Relaxed structures: C2/m As2Te3(100) on Pm-3m SrZrO3(100)

2 cells of As2Te3(100) on 5 of SrZrO3(100), with [010] along [010]; the film is strained by +3.3% and +2.9% in the plane and −1.2% along its normal. The learned potential PET-MAD placed the film on the substrate, for up to three pairs of terminations. DFT then relaxed up to 6 Å on each side of the interface, with the rest of the substrate held and the rest of the film rigid, and the same atoms of each slab alone.

The interface (32 As, 75 O, 25 Sr, 48 Te and 25 Zr atoms), relaxed in r2SCAN+rVV10:
205
Lattice="4.1398 0 0 0 20.6991 0 0 0 61.44" pbc="T T F"
O 0.002 2.064 6.576
Zr 2.068 2.065 6.562
O 2.075 4.136 6.575
O 0.002 6.204 6.576
Zr 2.068 6.205 6.562
O 2.075 8.276 6.575
O 0.002 10.344 6.576
Zr 2.068 10.345 6.562
O 2.075 12.415 6.575
O 0.002 14.483 6.576
Zr 2.068 14.485 6.562
O 2.075 16.555 6.575
O 0.002 18.623 6.576
Zr 2.068 18.624 6.562
O 2.075 20.695 6.575
Sr 4.132 4.134 8.396
Sr 4.132 8.274 8.396
Sr 4.132 12.414 8.396
Sr 4.132 16.554 8.396
Sr 4.132 20.694 8.396
O 2.075 2.068 8.516
O 2.075 6.208 8.516
O 2.075 10.348 8.516
O 2.075 14.487 8.516
O 2.075 18.627 8.516
O 2.084 -0.001 10.604
O 0.004 2.07 10.602
Zr 2.071 2.069 10.607
O 2.084 4.139 10.604
O 0.004 6.21 10.602
Zr 2.071 6.209 10.607
O 2.084 8.279 10.604
O 0.004 10.35 10.602
Zr 2.071 10.349 10.607
O 2.084 12.419 10.604
O 0.004 14.489 10.602
Zr 2.071 14.489 10.607
O 2.084 16.558 10.604
O 0.004 18.629 10.602
Zr 2.071 18.628 10.607
Sr 0 0 12.653
O 2.07 2.07 12.653
Sr 0 4.14 12.653
O 2.07 6.21 12.653
Sr 0 8.28 12.653
O 2.07 10.35 12.653
Sr 0 12.419 12.653
O 2.07 14.489 12.653
Sr 0 16.559 12.653
O 2.07 18.629 12.653
O 2.07 0 14.723
O 0 2.07 14.723
Zr 2.07 2.07 14.723
O 2.07 4.14 14.723
O 0 6.21 14.723
Zr 2.07 6.21 14.723
O 2.07 8.28 14.723
O 0 10.35 14.723
Zr 2.07 10.35 14.723
O 2.07 12.419 14.723
O 0 14.489 14.723
Zr 2.07 14.489 14.723
O 2.07 16.559 14.723
O 0 18.629 14.723
Zr 2.07 18.629 14.723
Sr 0 0 16.793
O 2.07 2.07 16.793
Sr 0 4.14 16.793
O 2.07 6.21 16.793
Sr 0 8.28 16.793
O 2.07 10.35 16.793
Sr 0 12.419 16.793
O 2.07 14.489 16.793
Sr 0 16.559 16.793
O 2.07 18.629 16.793
O 2.07 0 18.863
O 0 2.07 18.863
Zr 2.07 2.07 18.863
O 2.07 4.14 18.863
O 0 6.21 18.863
Zr 2.07 6.21 18.863
O 2.07 8.28 18.863
O 0 10.35 18.863
Zr 2.07 10.35 18.863
O 2.07 12.419 18.863
O 0 14.489 18.863
Zr 2.07 14.489 18.863
O 2.07 16.559 18.863
O 0 18.629 18.863
Zr 2.07 18.629 18.863
Sr 0.001 0.086 20.8
Sr 0 8.324 20.808
O 2.08 1.737 20.913
Sr 4.121 4.263 20.905
O 2.061 6.395 20.921
O 2.064 10.122 20.924
Sr 4.136 12.399 20.881
O 2.065 14.662 20.874
Sr 0.004 16.389 20.892
O 2.123 18.78 21.021
O 2.049 4.128 22.511
O 2.053 12.409 22.49
O 4.137 1.994 22.916
O 0 14.468 22.91
O 2.065 16.541 22.908
Zr 2.058 2.134 22.987
Zr 2.04 6.172 23.037
O 4.113 6.253 22.985
O 4.121 10.23 22.997
Zr 2.051 10.415 23.044
Zr 2.082 14.415 22.975
Zr 2.118 18.617 23.051
O 0.051 18.648 23.3
O 2.022 8.275 23.363
O 2.071 20.669 23.44
Sr 4.071 8.278 24.672
Sr 4.092 0.343 24.837
Sr 0.102 16.364 24.8
O 2.108 2.384 24.996
O 2.061 5.697 24.986
O 2.079 10.966 24.982
O 2.028 14.291 24.974
Sr 4.111 4.203 25.052
Sr 0.014 12.476 25.059
O 2.285 17.875 25.249
Te 1.537 18.873 26.872
Te 1.781 8.277 27.397
Te 3.753 15.121 28.271
As 3.296 20.175 28.392
As 3.788 9.8 28.464
Te 3.793 5.136 28.573
As 1.493 16.834 29.396
Te 1.534 1.935 29.702
Te 1.716 11.944 29.713
As 1.667 6.645 29.813
Te 3.701 18.639 30.441
As 3.764 13.862 30.705
Te 3.77 8.578 30.785
As 3.844 3.638 30.898
Te 1.647 15.524 31.744
As 1.652 0.524 31.914
Te 1.546 5.225 32.136
As 1.745 10.734 32.063
Te 3.789 1.77 33.241
Te 3.789 12.12 33.241
Te 3.783 7.767 34.206
Te 3.783 18.117 34.206
As 1.715 9.074 35.417
As 1.715 19.424 35.417
Te 1.712 4.32 35.585
Te 1.712 14.67 35.585
As 3.783 5.966 36.687
As 3.783 16.316 36.687
Te 3.78 1.069 36.928
Te 3.78 11.418 36.928
Te 1.715 7.85 37.736
Te 1.715 18.199 37.736
As 1.711 2.96 37.975
As 1.711 13.31 37.975
Te 3.781 4.609 39.072
Te 3.781 14.958 39.072
As 3.788 10.202 39.245
As 3.788 20.551 39.245
Te 1.72 1.159 40.456
Te 1.72 11.509 40.456
Te 1.713 7.156 41.42
Te 1.713 17.506 41.42
As 3.785 8.463 42.631
As 3.785 18.813 42.631
Te 3.781 3.709 42.8
Te 3.781 14.058 42.8
As 1.714 5.355 43.902
As 1.714 15.705 43.902
Te 1.71 0.458 44.142
Te 1.71 10.807 44.142
Te 3.785 7.238 44.951
Te 3.785 17.588 44.951
As 3.781 2.349 45.189
As 3.781 12.699 45.189
Te 1.711 3.997 46.287
Te 1.711 14.347 46.287
As 1.718 9.591 46.46
As 1.718 19.94 46.46
Te 3.789 0.548 47.67
Te 3.789 10.897 47.67
Te 3.783 6.545 48.635
Te 3.783 16.894 48.635
As 1.715 7.852 49.846
As 1.715 18.201 49.846
Te 1.711 3.109 49.961
Te 1.711 13.459 49.961
As 3.777 4.746 51.101
As 3.777 15.096 51.101
Te 3.779 10.23 51.347
Te 3.779 20.579 51.347
Te 1.704 6.58 52.144
Te 1.704 16.93 52.144
As 1.706 1.778 52.349
As 1.706 12.128 52.349
Te 3.784 3.385 53.49
Te 3.784 13.735 53.49
As 3.788 9.106 53.705
As 3.788 19.456 53.705
Te 1.715 0.086 54.887
Te 1.715 10.435 54.887

The strained slab of C2/m As2Te3(100) alone (32 As and 48 Te atoms), relaxed in r2SCAN+rVV10:
80
Lattice="4.1398 0 0 0 20.6991 0 0 0 40.96" pbc="T T F"
Te 1.712 8.196 6.573
Te 1.712 18.544 6.572
As 3.781 9.559 7.739
As 3.781 19.906 7.74
Te 3.782 4.951 7.957
Te 3.782 15.303 7.957
As 1.711 6.534 9.091
As 1.711 16.885 9.091
Te 1.713 1.739 9.233
Te 1.714 12.09 9.234
Te 3.782 8.428 10.089
Te 3.782 18.778 10.092
As 3.781 3.536 10.328
As 3.781 13.887 10.328
As 1.714 0.423 11.504
Te 1.712 5.15 11.454
As 1.714 10.773 11.504
Te 1.712 15.501 11.454
Te 3.784 1.723 12.778
Te 3.784 12.072 12.778
Te 3.778 7.72 13.742
Te 3.778 18.069 13.742
As 1.71 9.027 14.953
As 1.71 19.376 14.953
Te 1.706 4.273 15.122
Te 1.706 14.622 15.122
As 3.778 5.919 16.224
As 3.778 16.268 16.224
Te 3.775 1.021 16.465
Te 3.775 11.371 16.465
Te 1.71 7.802 17.273
Te 1.71 18.152 17.273
As 1.706 2.913 17.511
As 1.706 13.262 17.511
Te 3.776 4.561 18.609
Te 3.776 14.911 18.609
As 3.783 10.154 18.782
As 3.783 20.504 18.782
Te 1.714 1.112 19.992
Te 1.714 11.461 19.992
Te 1.708 7.109 20.957
Te 1.708 17.458 20.957
As 3.78 8.415 22.168
As 3.78 18.765 22.168
Te 3.776 3.661 22.337
Te 3.776 14.011 22.337
As 1.708 5.308 23.439
As 1.708 15.657 23.439
Te 1.705 0.41 23.679
Te 1.705 10.76 23.679
Te 3.78 7.191 24.487
Te 3.78 17.541 24.487
As 3.776 2.302 24.726
As 3.776 12.651 24.726
Te 1.706 3.95 25.823
Te 1.706 14.3 25.823
As 1.713 9.543 25.996
As 1.713 19.893 25.996
Te 3.784 0.5 27.207
Te 3.784 10.85 27.207
Te 3.778 6.497 28.172
Te 3.778 16.847 28.172
As 1.71 7.804 29.383
As 1.71 18.154 29.383
Te 1.706 3.062 29.498
Te 1.706 13.411 29.498
As 3.772 4.699 30.637
As 3.772 15.049 30.637
Te 3.774 10.182 30.884
Te 3.774 20.532 30.884
Te 1.699 6.533 31.681
Te 1.699 16.882 31.681
As 1.701 1.731 31.885
As 1.701 12.081 31.885
Te 3.779 3.338 33.027
Te 3.779 13.688 33.027
As 3.782 9.059 33.242
As 3.782 19.408 33.242
Te 1.71 0.039 34.424
Te 1.71 10.388 34.424

The interface (32 As, 75 O, 25 Sr, 48 Te and 25 Zr atoms), relaxed in r2SCAN+rVV10:
205
Lattice="4.1398 0 0 0 20.6991 0 0 0 64" pbc="T T F"
O 2.052 2.053 7.48
O 2.052 6.193 7.48
O 2.052 10.333 7.48
O 2.052 14.473 7.48
O 2.052 18.613 7.48
Sr 0.012 0.011 7.791
Sr 0.012 4.151 7.791
Sr 0.012 8.29 7.791
Sr 0.012 12.43 7.791
Sr 0.012 16.57 7.791
Zr 2.069 2.069 9.505
Zr 2.069 6.209 9.505
Zr 2.069 10.349 9.505
Zr 2.069 14.488 9.505
Zr 2.069 18.628 9.505
O 4.137 2.063 9.562
O 2.067 4.137 9.562
O 4.137 6.203 9.562
O 2.067 8.277 9.562
O 4.137 10.342 9.562
O 2.067 12.416 9.562
O 4.137 14.482 9.562
O 2.067 16.556 9.562
O 4.137 18.622 9.562
O 2.067 20.696 9.562
O 2.069 2.069 11.637
O 2.069 6.209 11.637
O 2.069 10.348 11.637
O 2.069 14.488 11.637
O 2.069 18.628 11.637
Sr 0 4.137 11.698
Sr 0 8.277 11.698
Sr 0 12.417 11.698
Sr 0 16.557 11.698
Sr 0 20.697 11.698
O 2.07 0 13.693
O 0 2.07 13.693
Zr 2.07 2.07 13.693
O 2.07 4.14 13.693
O 0 6.21 13.693
Zr 2.07 6.21 13.693
O 2.07 8.28 13.693
O 0 10.35 13.693
Zr 2.07 10.35 13.693
O 2.07 12.419 13.693
O 0 14.489 13.693
Zr 2.07 14.489 13.693
O 2.07 16.559 13.693
O 0 18.629 13.693
Zr 2.07 18.629 13.693
Sr 0 0 15.763
O 2.07 2.07 15.763
Sr 0 4.14 15.763
O 2.07 6.21 15.763
Sr 0 8.28 15.763
O 2.07 10.35 15.763
Sr 0 12.419 15.763
O 2.07 14.489 15.763
Sr 0 16.559 15.763
O 2.07 18.629 15.763
O 2.07 0 17.833
O 0 2.07 17.833
Zr 2.07 2.07 17.833
O 2.07 4.14 17.833
O 0 6.21 17.833
Zr 2.07 6.21 17.833
O 2.07 8.28 17.833
O 0 10.35 17.833
Zr 2.07 10.35 17.833
O 2.07 12.419 17.833
O 0 14.489 17.833
Zr 2.07 14.489 17.833
O 2.07 16.559 17.833
O 0 18.629 17.833
Zr 2.07 18.629 17.833
Sr 0 0 19.903
O 2.07 2.07 19.903
Sr 0 4.14 19.903
O 2.07 6.21 19.903
Sr 0 8.28 19.903
O 2.07 10.35 19.903
Sr 0 12.419 19.903
O 2.07 14.489 19.903
Sr 0 16.559 19.903
O 2.07 18.629 19.903
O 2.07 0.005 21.705
O 2.07 8.288 21.75
O 2.07 12.407 21.845
Zr 2.07 14.482 21.948
O 0.001 14.593 21.878
O 0 2.097 21.994
Zr 2.07 2.056 21.956
O 0.001 6.144 21.951
Zr 2.071 6.234 21.96
Zr 2.07 10.345 21.955
O 0 18.617 22.003
Zr 2.07 18.655 21.951
O 0 10.342 22.073
O 2.07 4.136 22.158
O 2.07 16.583 22.166
O 2.07 1.632 24.025
O 2.072 6.63 24.018
O 2.072 14.207 23.993
O 2.07 19.054 24.024
Sr 0 -0.001 24.056
Sr 0.001 4.152 24.101
Sr 0.001 8.338 24.125
O 2.071 10.182 24.077
Sr 0 16.58 24.088
Sr 0 12.378 24.241
O 2.07 4.125 25.58
O 2.07 16.582 25.676
Zr 2.07 2.019 25.949
O 0 2.131 25.929
O 0.003 6.144 25.907
O 0.001 10.347 25.924
O 0.002 14.519 25.927
Zr 2.07 14.5 25.931
O 0 18.596 25.883
Zr 2.072 6.251 25.959
Zr 2.07 18.704 25.951
Zr 2.071 10.31 26.053
O 2.071 12.395 26.071
O 2.071 8.268 26.332
O 2.07 0.007 26.386
Te 2.134 4.486 28.706
Te 2.142 14.624 29.017
Te 0.066 1.016 30.049
As 0.065 5.741 29.983
As 0.074 16.061 30.06
Te 0.07 11.454 30.172
As 2.136 2.619 31.22
Te 2.138 8.2 31.405
As 2.136 12.961 31.422
Te 2.137 18.506 31.386
Te 0.065 4.495 32.27
Te 0.07 14.902 32.403
As 0.069 20.327 32.42
As 0.069 9.96 32.522
Te 2.136 1.258 33.546
As 2.139 6.885 33.682
Te 2.138 11.514 33.731
As 2.138 17.23 33.696
Te 0.068 8.194 34.949
Te 0.068 18.544 34.949
Te 0.062 3.842 35.913
Te 0.062 14.191 35.913
As 2.134 5.149 37.124
As 2.134 15.498 37.124
Te 2.13 0.395 37.293
Te 2.13 10.744 37.293
As 0.062 2.041 38.395
As 0.062 12.391 38.395
Te 0.059 7.493 38.636
Te 0.059 17.843 38.636
Te 2.134 3.924 39.444
Te 2.134 14.274 39.444
As 2.13 9.384 39.682
As 2.13 19.734 39.682
Te 0.06 0.683 40.78
Te 0.06 11.033 40.78
As 0.067 6.276 40.953
As 0.067 16.626 40.953
Te 2.138 7.583 42.163
Te 2.138 17.933 42.163
Te 2.132 3.231 43.128
Te 2.132 13.58 43.128
As 0.064 4.538 44.339
As 0.064 14.887 44.339
Te 0.06 10.133 44.508
Te 0.06 20.482 44.508
As 2.132 1.43 45.609
As 2.132 11.779 45.609
Te 2.129 6.882 45.85
Te 2.129 17.231 45.85
Te 0.064 3.313 46.658
Te 0.064 13.663 46.658
As 0.06 8.773 46.897
As 0.06 19.123 46.897
Te 2.13 0.072 47.994
Te 2.13 10.421 47.994
As 2.137 5.665 48.167
As 2.137 16.015 48.167
Te 0.068 6.972 49.378
Te 0.068 17.322 49.378
Te 0.062 2.619 50.343
Te 0.062 12.969 50.343
As 2.134 3.926 51.554
As 2.134 14.276 51.554
Te 2.13 9.533 51.669
Te 2.13 19.883 51.669
As 0.056 0.821 52.808
As 0.056 11.171 52.808
Te 0.058 6.304 53.055
Te 0.058 16.654 53.055
Te 2.123 2.655 53.852
Te 2.123 13.004 53.852
As 2.125 8.203 54.056
As 2.125 18.552 54.056
Te 0.063 9.81 55.198
Te 0.063 20.159 55.198
As 0.066 5.181 55.413
As 0.066 15.53 55.413
Te 2.134 6.51 56.595
Te 2.134 16.86 56.595
